Relaxed structures: Pca21 Bi2MoO6(100) on F-43m GaAs(110)

1 cell of Bi2MoO6(100) on 4 of GaAs(110), with [001] along [001]; the film is strained by +3.2% and −1.3% in the plane and +0.6% along its normal. The learned potential PET-MAD placed the film on the substrate, for up to three pairs of terminations. DFT then relaxed up to 6 Å on each side of the interface, with the rest of the substrate held and the rest of the film rigid, and the same atoms of each slab alone.

The strained slab of Pca21 Bi2MoO6(100) alone (28 Bi, 14 Mo and 84 O atoms), relaxed in r2SCAN+rVV10:
126
Lattice="0 5.6497 0 -15.9798 0 0 0 0 34.56" pbc="T T F"
O -11.22 5.628 6.845
O -9.425 2.142 6.875
Mo -9.881 0.707 7.732
Bi -12.448 3.665 7.751
Bi -7.108 3.318 7.947
O -8.363 5.415 7.96
O -13.684 4.918 8.839
O -5.853 1.913 8.982
O -10.681 4.154 8.978
O -13.435 2.302 9.071
O -5.909 4.614 9.091
O -10.486 1.353 9.306
O -2.092 2.162 9.459
O -0.412 5.591 9.637
O -8.302 2.814 9.667
Bi -15.042 3.657 10.108
Bi -6.938 0.555 10.247
Mo -1.828 0.731 10.389
Bi -12.682 0.78 10.438
Mo -9.964 3.297 10.415
Bi -4.584 3.388 10.428
O -3.471 5.642 10.507
O -11.556 2.821 11.078
O -9.457 4.635 11.413
O -1.464 4.245 11.631
O -14.001 4.704 11.65
O -5.811 1.815 11.682
O -14.038 1.946 11.769
O -5.822 4.666 11.786
O -1.397 1.394 12.013
O -9.388 1.865 12.032
O -11.489 0.119 12.706
O -3.564 2.8 12.728
Bi -4.559 0.691 13.048
Bi -12.746 3.478 13.039
Mo -1.835 3.381 13.088
Mo -9.805 0.568 13.192
Bi -15.179 0.76 13.263
Bi -7.058 3.534 13.254
O -8.06 0.007 13.469
O -0.113 2.919 13.552
O -2.179 4.695 14.232
O -10.112 4.205 14.309
O -5.805 1.828 14.466
O -13.789 4.726 14.454
O -13.783 1.901 14.589
O -5.803 4.664 14.579
O -10.098 1.378 14.745
O -2.185 1.871 14.809
O -0.117 0.093 15.488
O -8.071 2.831 15.585
Bi -7.066 0.661 15.795
Bi -15.053 3.543 15.769
Mo -1.842 0.567 15.941
Mo -9.814 3.384 15.854
Bi -12.565 0.704 16.033
Bi -4.579 3.47 16.011
O -3.583 0.026 16.251
O -11.551 2.94 16.289
O -9.544 4.719 16.966
O -1.522 4.244 17.084
O -5.845 1.843 17.215
O -13.841 4.736 17.211
O -13.84 1.919 17.341
O -5.846 4.663 17.339
O -1.53 1.415 17.465
O -9.532 1.892 17.59
O -11.54 0.118 18.266
O -3.575 2.847 18.293
Bi -4.581 0.641 18.538
Bi -12.573 3.523 18.529
Mo -1.836 3.392 18.606
Mo -9.804 0.56 18.704
Bi -15.049 0.715 18.78
Bi -7.063 3.485 18.764
O -8.06 0.007 18.976
O -0.113 2.919 19.058
O -2.179 4.695 19.739
O -10.112 4.205 19.816
O -5.805 1.828 19.973
O -13.789 4.726 19.961
O -13.783 1.901 20.096
O -5.803 4.664 20.086
O -10.098 1.378 20.252
O -2.185 1.871 20.316
O -0.117 0.093 20.994
O -8.071 2.831 21.092
Bi -7.066 0.661 21.302
Bi -15.053 3.543 21.276
Mo -9.814 3.384 21.361
Mo -1.819 0.557 21.457
Bi -12.701 0.654 21.538
Bi -4.55 3.494 21.514
O -11.5 2.925 21.849
O -3.549 5.612 21.849
O -1.364 4.204 22.527
O -9.403 4.677 22.529
O -5.824 1.825 22.752
O -13.969 4.758 22.764
O -1.44 1.412 22.925
O -13.964 1.876 22.907
O -5.82 4.632 22.862
O -9.461 1.797 23.122
O -11.56 0.004 23.49
O -3.479 2.809 23.957
Mo -9.951 0.469 24.137
Bi -4.559 0.561 24.106
Mo -1.821 3.536 24.124
Bi -12.657 3.607 24.144
Bi -6.936 3.368 24.308
Bi -15.037 0.853 24.46
O -8.284 0.007 24.886
O -0.415 2.755 24.911
O -2.102 4.96 25.063
O -10.458 4.201 25.255
O -5.896 1.78 25.452
O -13.442 5.123 25.484
O -10.682 1.339 25.57
O -5.833 4.721 25.57
O -13.676 2.093 25.732
Bi -7.079 0.475 26.601
O -8.348 2.614 26.611
Bi -12.419 0.825 26.802
Mo -9.869 3.545 26.835
O -11.212 2.806 27.711
O -9.437 4.975 27.711
